Relaxed structures: amorphous Si55Ba40Mg5 oxynitride with 42% N

A learned potential made each cell by melting and quenching, and DFT then relaxed it at 0 K.

A cell of the glass, with its volume free (Ba18Mg2N24O34Si25), relaxed in r2SCAN+rVV10:
103
Lattice="11.761 0 0 0 11.761 0 0 0 11.761" pbc="T T T"
N 11.504 11.526 0.204
Si 0.183 6.673 0.29
O 5.915 0.546 0.591
N 0.854 5.166 0.553
N 2.259 1.28 0.74
O 8.992 10.608 0.654
Ba 3.267 8.065 0.86
O 8.588 8.064 0.934
N 6.352 9.535 0.895
Si 9.63 6.823 1.047
Si 8.713 4.141 1.155
N 3.78 10.71 1.341
Si 7.936 9.538 1.433
Si 5.469 10.918 1.406
O 9.928 2.931 1.548
N 7.189 3.554 1.462
Ba 4.468 3.196 1.655
Ba 6.201 6.394 1.672
O 11.11 7.18 1.772
Si 2.725 0.177 1.915
N 8.997 5.61 1.979
Ba 8.123 1.097 2.272
Ba 0.665 3.081 2.447
Ba 11.182 9.863 2.377
O 3.698 1.072 3.043
O 4.005 5.494 2.967
N 1.453 11.497 2.973
O 2.097 8.775 3.133
N 8.271 9.706 3.07
N 5.929 11.29 3.102
Mg 10.848 6.029 3.487
Si 2.079 10.213 3.835
Si 4.63 0.118 4.036
Si 7.063 10.393 4.035
Ba 7.9 4.299 4.331
N 10.845 4.254 4.286
N 5.183 3.431 4.358
Si 4.726 5.074 4.382
O 6.073 6.071 4.405
O 3.575 10.631 4.492
O 10.956 7.487 4.716
O 7.937 11.499 4.978
O 6.316 9.446 5.109
N 9.477 1.937 5.182
Ba 3.66 7.905 5.153
O 1.194 10.075 5.232
O 10.508 11.019 5.324
N 5 0.831 5.478
Si 10.682 3.165 5.505
Ba 8.669 8.371 5.601
Si 9.304 0.337 5.678
Si 5.189 2.489 5.744
O 3.891 5.434 5.742
Ba 2.136 1.004 5.787
O 0.3 2.688 6.247
Si 11.657 7.498 6.211
O 1.457 7.165 6.261
Si 11.713 10.319 6.289
O 8.358 5.98 6.497
O 3.885 2.73 6.945
Mg 8.271 2.349 6.969
N 6.368 2.945 6.98
O 9.748 3.791 6.995
N 11.15 8.923 7.015
O 10.976 6.189 7.051
Ba 5.634 10.687 7.246
Si 9.592 5.416 7.348
O 0.514 11.411 7.338
N 9.06 0.452 7.413
Ba 1.825 4.94 7.376
Ba 5.901 5.853 7.437
O 4.371 8.276 7.623
O 8.02 9.709 7.892
Si 5.07 2.73 8.168
Si 9.038 10.851 8.372
Ba 11.358 1.727 8.621
O 5.225 1.257 8.865
O 9.175 5.605 8.946
Si 4.262 7.883 9.204
N 4.959 3.994 9.266
O 3.516 6.339 9.34
Ba 0.708 9.589 9.525
N 11.647 4.649 9.628
O 5.786 7.59 9.706
N 9.777 10.604 9.806
O 1.424 0.501 9.996
Ba 8.121 8.202 10.035
O 3.432 9.01 10.029
Si 3.912 4.929 10.215
Si 10.182 5.19 10.229
O 2.449 4.072 10.311
Ba 3.833 11.646 10.54
Ba 6.894 2.396 10.742
Si 0.898 4.178 10.915
N 9.308 1.28 11.136
N 9.325 4.05 11.221
N 10.326 6.604 11.248
Si 9.945 11.469 11.291
N 0.154 2.57 11.371
Si 0.919 0.939 11.508
O 0.974 7.982 11.613
Si 10.207 2.591 11.651
O 4.467 5.326 11.677

A cell of the glass, with its volume free (Ba18Mg2N24O32Si24), relaxed in r2SCAN+rVV10:
100
Lattice="11.6682 0 0 0 11.6682 0 0 0 11.6682" pbc="T T T"
Si 11.075 4.065 0.023
N 2.447 0.972 0.122
Ba 4.83 11.428 0.268
N 7.976 8.097 0.465
Si 9.673 8.022 0.702
Si 6.807 6.856 0.791
Ba 9.912 0.811 0.856
Si 3.654 4.222 0.943
Si 7.928 9.733 1.034
Mg 1.219 11.057 0.98
O 5.338 3.989 1.212
O 9.65 9.633 1.246
N 7.674 5.399 1.426
O 3.34 5.777 1.441
O 10.348 4.293 1.507
O 7.702 2.61 1.554
Si 2.505 1.643 1.736
N 5.629 7.636 1.704
O 1.714 9.368 1.764
N 2.657 3.319 1.938
O 9.985 6.893 1.89
Si 6.798 3.905 1.958
Si 9.228 5.428 2.189
N 6.952 10.12 2.325
N 0.989 0.967 2.373
N 3.934 0.919 2.474
Ba 1.072 5.853 2.607
Si 5.78 8.939 2.793
N 4.213 9.711 2.987
Si 2.499 9.463 3.165
Ba 7.218 0.828 3.622
N 6.515 3.958 3.61
Ba 4.787 6.082 3.613
Si 3.977 11.362 3.616
Ba 10.632 2.569 3.799
N 9.188 5.085 3.827
Si 1.052 0.408 3.973
N 2.347 10.912 4.141
O 2.114 8.192 4.164
O 6.087 8.297 4.297
Ba 4.299 2.762 4.467
O 0.642 4.209 4.507
Si 7.851 4.32 4.543
N 11.276 0.089 4.725
N 5.053 0.054 4.834
O 1.753 1.814 4.938
O 11.193 8.032 5.071
O 8.397 2.855 5.207
Ba 8.394 7.844 5.25
Si 1.101 8.011 5.547
Mg 10.916 10.031 5.575
Si 1.373 3.314 5.66
O 7.356 5.259 5.788
Ba 4.351 9.089 6.141
O 4.419 6.277 6.209
N 1.596 6.571 6.172
N 2.758 3.989 6.342
Si 5.569 0.325 6.42
N 6.2 1.889 6.527
Ba 10.79 5.481 6.465
O 1.159 9.349 6.539
O 6.793 10.826 6.638
Si 7.799 2.339 6.736
Si 2.88 5.664 6.737
O 0.229 3.027 6.792
Ba 1.804 0.232 7.029
O 8.691 0.934 7.013
N 9.435 9.84 6.975
O 4.314 0.032 7.418
Si 8.297 10.997 7.353
Si 7.581 5.09 7.461
O 8.577 6.394 7.676
N 8.334 3.575 7.761
Si 4.931 6.271 7.885
O 5.316 7.84 8.2
N 6.123 5.161 8.273
N 3.348 5.876 8.401
Ba 10.426 2.078 8.665
Ba 4.582 2.519 8.736
Ba 11.298 9.097 8.834
O 11.575 6.308 8.949
O 7.983 10.94 8.989
O 1.448 1.501 9.239
Ba 1.647 4.203 9.248
Ba 7.554 8.054 9.326
Si 7.543 0.348 10.208
N 6.1 1.133 10.194
O 8.814 1.343 10.424
Si 10.974 6.201 10.426
Ba 7.285 3.797 10.526
O 9.995 4.793 10.586
Si 1.089 1.283 10.824
Ba 3.819 6.919 10.926
O 3.566 4.201 10.985
O 6.275 6.384 11.005
N 10.488 7.699 10.959
O 0.161 11.544 10.992
N 11.653 2.598 11.255
O 0.419 5.42 11.491
O 7.717 10.867 11.516

A cell of the glass, with its volume free (Ba18Mg2N24O34Si25), relaxed in r2SCAN+rVV10:
103
Lattice="11.6124 0 0 0 11.6124 0 0 0 11.6124" pbc="T T T"
Si 9.446 2.073 0.22
Si 2.61 1.496 0.446
Si 3.541 4.488 0.368
N 4.174 0.907 0.569
O 5.022 4.125 0.729
Si 4.37 8.29 0.673
N 5.974 7.642 0.905
O 1.035 10.753 1.13
O 9.424 10.092 1.232
Ba 0.228 3.855 1.33
O 3.117 7.387 1.319
N 4.033 9.726 1.535
O 6.281 11.204 1.629
O 2.672 4.939 1.731
Si 4.619 11.349 1.755
N 1.704 1.625 1.904
N 9.308 2.238 1.906
O 10.957 6.21 1.88
Mg 2.008 9.086 2.206
Si 1.063 0.181 2.437
Ba 8.423 5.088 2.421
Si 2.954 6.375 2.608
Si 10.247 10.097 2.617
N 11.345 8.828 2.743
N 11.039 0.072 2.958
Si 11.569 7.187 3.063
Ba 6.173 9.082 3.234
Si 10.069 1.501 3.269
Ba 6.736 1.561 3.257
N 4.432 0.197 3.39
N 1.618 7.048 3.379
O 1.923 10.729 3.405
Ba 3.56 2.911 3.585
O 6.308 4.281 3.624
N 4.235 6.257 3.66
O 11.216 2.649 3.787
O 9.134 10.011 3.858
Si 5.589 5.539 4.356
O 10.642 6.619 4.367
Si 3.21 11.298 4.387
N 9.065 1.141 4.573
O 6.72 6.651 4.811
O 7.053 10.984 4.957
Si 8.666 11.173 5.033
N 2.434 1.015 5.067
O 0.808 4.689 5.138
Si 11.382 3.353 5.265
O 3.425 9.996 5.397
Ba 0.356 10.896 5.609
Si 11.081 5.644 5.66
Ba 2.857 7.23 5.727
Ba 8.844 8.019 5.745
O 5.407 2.292 5.839
N 10.053 4.271 5.78
O 4.936 4.928 5.82
O 0.475 2.29 6.325
N 9.343 10.523 6.41
Si 2.16 1.821 6.481
Ba 7.931 2.945 6.705
Si 4.658 3.478 6.673
Ba 5.54 11.053 6.817
N 2.995 3.229 6.907
N 11.393 6.664 6.933
O 2.127 0.755 7.725
Ba 6.406 6.183 7.673
O 7.003 8.78 7.848
Si 9.886 10.271 7.965
O 5.393 3.747 8.108
O 11.356 10.903 8.086
N 9.732 8.512 8.337
O 9.018 1.541 8.439
O 3.768 6.703 8.396
Si 10.889 7.174 8.494
Ba 1.638 5.205 8.623
Ba 11.433 1.812 8.861
N 6.334 0.769 9.038
O 8.098 4.655 8.964
Si 8.145 8.885 9.011
O 0.666 7.732 9.18
Ba 1.968 9.811 9.189
N 8.666 10.622 9.233
Si 7.966 0.64 9.251
Ba 3.891 1.75 9.262
N 10.438 5.941 9.628
Si 4.181 6.841 9.969
Si 9.169 4.974 10.154
O 5.769 6.304 10.156
Ba 6.546 3.337 10.521
N 7.804 8.249 10.486
N 3.989 8.372 10.606
O 11.357 10.338 10.644
N 1.724 0.794 10.727
O 3.321 5.566 10.734
Ba 6.053 10.389 10.912
O 8.345 1.047 10.993
N 9.618 3.564 11.067
Si 6.889 7.045 11.215
Mg 9.504 10.931 11.155
O 8.052 5.78 11.411
Si 0.474 11.549 11.405
O 2.651 3.167 11.461
Ba 10.555 7.917 11.545
O 10.775 1.009 11.581

A cell of the glass, with its volume free (Ba17Mg3N24O32Si24), relaxed in r2SCAN+rVV10:
100
Lattice="11.5406 0 0 0 11.5406 0 0 0 11.5406" pbc="T T T"
O 0.056 8.157 0.142
Ba 0.772 5.315 0.209
Si 8.416 9.364 0.217
N 5.073 0.4 0.273
N 8.563 7.693 0.277
O 9.565 2.777 0.406
N 3.127 4.739 0.75
N 6.944 10.028 0.706
O 4.422 9.404 0.893
Ba 2.543 11.01 0.89
O 9.595 10.318 1.049
O 9.206 5.26 1.093
Si 4.143 3.524 1.364
Ba 4.218 6.96 1.447
Si 9.135 6.838 1.577
Si 9.718 3.762 1.685
Si 0.438 8.211 1.743
Si 5.142 1.081 1.881
O 1.808 7.377 1.931
O 6.613 1.782 2.077
O 11.261 3.947 2.117
N 3.801 2.11 2.239
O 5.275 4.51 2.289
N 0.515 9.794 2.321
N 10.641 7.324 2.403
Mg 5.615 9.732 2.436
Si 10.517 10.448 2.45
Mg 6.912 3.461 2.874
O 10.477 0.419 2.99
O 8.807 3.446 3.008
O 5.135 11.481 3.036
N 8.312 7.069 3.139
Ba 1.04 2.399 3.364
O 9.656 9.539 3.61
Si 9.764 7.853 3.795
Ba 7.908 0.138 3.925
Si 4.913 4.845 3.923
O 3.938 9.098 3.967
Si 7 7.503 4.058
N 3.276 4.774 4.249
N 5.61 6.441 4.243
N 6.55 9.115 4.185
Ba 2.2 7.491 4.627
N 5.962 3.728 4.665
Ba 4.025 1.284 4.976
Si 5.075 9.319 5.091
N 10.118 7.528 5.4
Ba 9.025 3.893 5.632
O 7.456 7.079 5.746
O 1.31 0.891 5.813
Si 2.721 4.384 5.804
Ba 11.286 10.284 5.781
N 1.227 3.603 5.871
Si 5.795 6.629 5.996
O 4.936 10.654 6.002
O 8.812 0.402 6.197
Si 5.722 3.796 6.348
O 5.051 8.073 6.306
O 4.016 3.462 6.581
Si 0.77 2.189 6.716
Si 8.958 7.377 6.656
O 2.751 5.728 6.778
O 1.64 8.78 6.839
N 6.782 2.714 6.989
N 5.687 5.403 7.078
N 10.657 2.189 7.178
Si 9.601 0.887 7.532
O 9.217 5.954 7.464
Ba 0.429 6.596 7.491
N 8.66 8.647 7.713
Ba 6.73 10.751 7.921
O 1.666 1.951 8.097
Mg 3.944 4.854 8.135
Ba 2.731 11.109 8.118
N 10.287 11.039 8.289
Si 6.978 2.467 8.632
O 8.491 1.516 8.684
Ba 3.707 7.95 8.729
Si 9.63 9.533 8.775
O 10.885 8.543 9.225
N 5.827 1.463 9.345
Ba 9.979 3.756 9.392
O 7.484 3.766 9.489
N 2.753 4.046 9.514
Si 2.019 2.527 9.628
Ba 7.274 6.34 9.624
O 1.495 7.195 9.784
N 5.174 9.758 9.761
O 4.646 5.764 10.064
Si 0.653 8.502 10.217
O 1.438 9.916 10.21
O 8.786 9.927 10.191
N 2.977 1.269 10.255
O 0.566 2.672 10.385
Si 4.639 1.583 10.559
Ba 11.134 0.331 10.674
Si 3.846 4.462 10.729
Si 5.462 10.189 11.347
Ba 7.722 1.109 11.406
N 4.857 3.155 11.352

A cell of the glass, with its volume free (Ba18Mg2N24O34Si25), relaxed in r2SCAN+rVV10:
103
Lattice="11.7288 0 0 0 11.7288 0 0 0 11.7288" pbc="T T T"
N 5.794 7.257 0.111
O 4.465 4.629 0.312
N 3.217 7.047 0.315
Ba 1.439 1.154 0.547
Si 4.517 8.327 0.493
Ba 6.19 2.39 0.743
N 1.947 3.56 0.809
O 10.861 11.708 0.903
O 8.725 1.543 0.963
Ba 7.434 5.681 1.227
O 5.294 0.056 1.468
Ba 7.659 10.645 1.635
N 4.581 9.2 1.885
Ba 0.348 9.853 2.209
N 0.761 5.508 2.308
Si 1.644 4.058 2.367
O 10.314 7.187 2.5
Si 4.446 10.803 2.478
O 7.84 8.025 2.635
O 2.848 11.254 2.557
Ba 2.965 7.046 3.039
Ba 10.216 1.65 3.173
O 1.026 2.769 3.186
O 3.079 4.495 3.151
N 5.759 5.379 3.281
Si 11.653 6.505 3.347
N 4.943 2.623 3.528
Si 9.032 7.389 3.516
O 9.738 10.74 3.535
O 0.716 7.92 3.735
Si 4.549 4.234 3.817
O 7.313 1.107 3.931
N 5.228 10.835 4.015
N 8.568 5.792 4.069
Ba 5.842 8.308 4.435
Si 6.988 5.309 4.475
Si 6.169 2.242 4.591
Ba 3.101 0.915 4.773
N 11.105 5.889 4.791
O 9.37 8.421 4.793
Si 9.275 10.102 4.917
Si 6.439 11.609 4.886
O 9.882 3.467 4.983
N 6.855 3.704 5.287
Si 9.742 5.072 5.25
O 1.962 5.969 5.323
O 11.687 0.9 5.396
N 7.645 10.477 5.516
Ba 0.743 3.635 5.602
N 4.285 4.566 5.615
N 5.804 1.139 5.872
N 6.602 6.163 5.93
Si 3.276 5.863 6.204
Si 5.849 4.71 6.371
O 3.949 7.324 6.356
Ba 0.253 7.581 6.439
N 10.025 10.624 6.438
Si 11.281 0.1 6.713
Ba 8.506 2.007 6.658
N 9.531 5.396 6.94
Mg 8.081 6.842 7.158
Si 8.347 10.343 7.204
O 0.92 11.135 7.404
O 2.316 1.75 7.647
O 2.725 5.222 7.662
O 8.342 8.776 7.674
O 10.719 1.089 7.946
O 5.904 4.319 7.969
O 3.605 11.182 8.021
Si 2.189 0.204 8.227
N 7.763 11.492 8.226
Ba 5.201 1.733 8.333
Si 10.03 4.711 8.434
Ba 4.901 8.691 8.377
N 11.515 3.725 8.526
Mg 1.741 3.34 8.63
O 6.951 6.664 8.729
O 9.158 3.236 8.798
Si 10.597 2.365 9.111
Si 2.909 5.807 9.212
Si 6.133 5.384 9.277
N 2.003 7.23 9.445
O 9.926 5.841 9.604
N 4.565 6.052 9.639
O 1.766 0.182 9.793
Ba 11.362 10.529 9.882
Si 7.497 11.336 9.912
N 2.462 4.439 10.091
O 6.549 9.989 10.216
Ba 8.239 8.041 10.32
O 6.548 0.882 10.359
N 10.741 1.685 10.618
O 6.757 4.686 10.566
O 3.736 9.043 10.822
Si 2.325 8.042 10.888
N 8.9 11.151 10.899
Ba 4.293 11.451 10.892
O 3.843 2.263 11.056
Ba 0.244 5.38 11.282
Si 3.179 3.702 11.431
Si 4.577 6.131 11.38
O 1.084 8.879 11.516
Si 9.731 0.761 11.651

A cell of the glass, with its volume free (Ba18Mg2N24O32Si24), relaxed in r2SCAN+rVV10:
100
Lattice="11.6488 0 0 0 11.6488 0 0 0 11.6488" pbc="T T T"
O 6.623 1.428 0.034
O 1.53 2.313 0.107
O 4.092 11.554 0.135
N 11.426 4.477 0.545
Si 9.642 0.004 0.632
Ba 6.571 10.523 0.828
Si 0.985 3.46 1.09
Si 10.809 5.93 1.114
N 11.292 0.017 1.198
Ba 10.752 8.945 1.431
O 6.607 6.232 1.728
Ba 2.607 10.177 1.846
N 2.319 4.229 1.908
O 8.07 8.463 1.874
O 0.355 6.693 2
O 8.647 11.532 1.983
N 9.366 5.872 2.131
Si 7.944 6.92 2.342
Si 0.274 0.975 2.406
Ba 8.73 2.533 2.369
O 0.199 2.656 2.372
O 1.872 0.792 2.744
Ba 4.461 5.756 3.116
Mg 2.327 2.618 3.151
Mg 1.006 5.283 3.201
O 3.458 8.141 3.224
O 5.152 10.232 3.489
O 10.953 0.918 3.761
Si 9.435 5.655 3.875
N 8.239 6.934 4.134
O 0.626 10.296 4.102
Ba 8.001 9.848 4.225
Si 4.497 8.911 4.264
O 11.001 5.788 4.358
O 6.692 2.615 4.494
N 8.822 4.221 4.516
Ba 1.1 7.933 4.725
N 5.692 7.855 4.766
Ba 5.019 0.807 4.911
O 2.197 5.454 4.889
Si 11.506 11.501 4.866
N 3.031 2.811 4.976
O 6.316 5.254 4.988
Si 7.309 3.919 5.221
Si 6.871 6.816 5.228
O 3.538 9.327 5.548
O 0.969 0.797 5.793
N 10.191 11.053 5.793
Si 2.66 4.254 5.885
Si 2.144 1.918 6.203
Ba 10.684 4.225 6.356
O 8.972 8.846 6.643
N 1.486 3.398 6.848
O 11.602 8.872 6.796
Si 10.294 9.832 6.948
N 7.401 3.945 6.996
O 3.7 4.876 7.034
N 7.155 6.972 6.994
N 3.256 1.077 7.136
Ba 2.07 10.373 7.28
N 6.271 1.132 7.396
Ba 4.423 7.576 7.483
N 6.491 9.82 7.46
Si 7.649 8.607 7.597
Ba 9.49 1.186 7.663
Si 7.824 5.532 7.809
O 9.433 5.719 7.804
Si 4.603 1.364 8.067
Si 6.709 2.771 8.122
Si 6.416 11.256 8.363
N 10.176 10.429 8.548
N 5.034 2.99 8.579
Si 1.12 3.672 8.565
Si 3.91 4.311 8.651
O 11.519 2.6 8.76
O 0.436 5.147 8.769
O 2.168 8.097 8.936
Ba 10.997 7.505 9.021
N 4.85 11.636 9.124
O 8.223 8.665 9.2
N 7.802 2.522 9.342
O 7.364 5.47 9.34
N 2.572 3.604 9.398
O 4.383 5.625 9.494
N 7.655 11.411 9.577
Si 8.934 10.203 9.709
O 2.413 10.606 9.926
Ba 9.713 4.184 10.192
Si 2.598 8.916 10.261
Ba 0.388 0.62 10.361
Si 4.062 10.781 10.363
N 4.316 9.083 10.518
Si 7.806 1.348 10.553
Ba 6.316 7.013 10.848
Ba 1.958 5.888 10.984
N 9.335 1.398 11.33
N 9.423 10.23 11.308
Ba 4.153 2.456 11.413
O 10.422 6.829 11.462
O 1.655 8.56 11.516
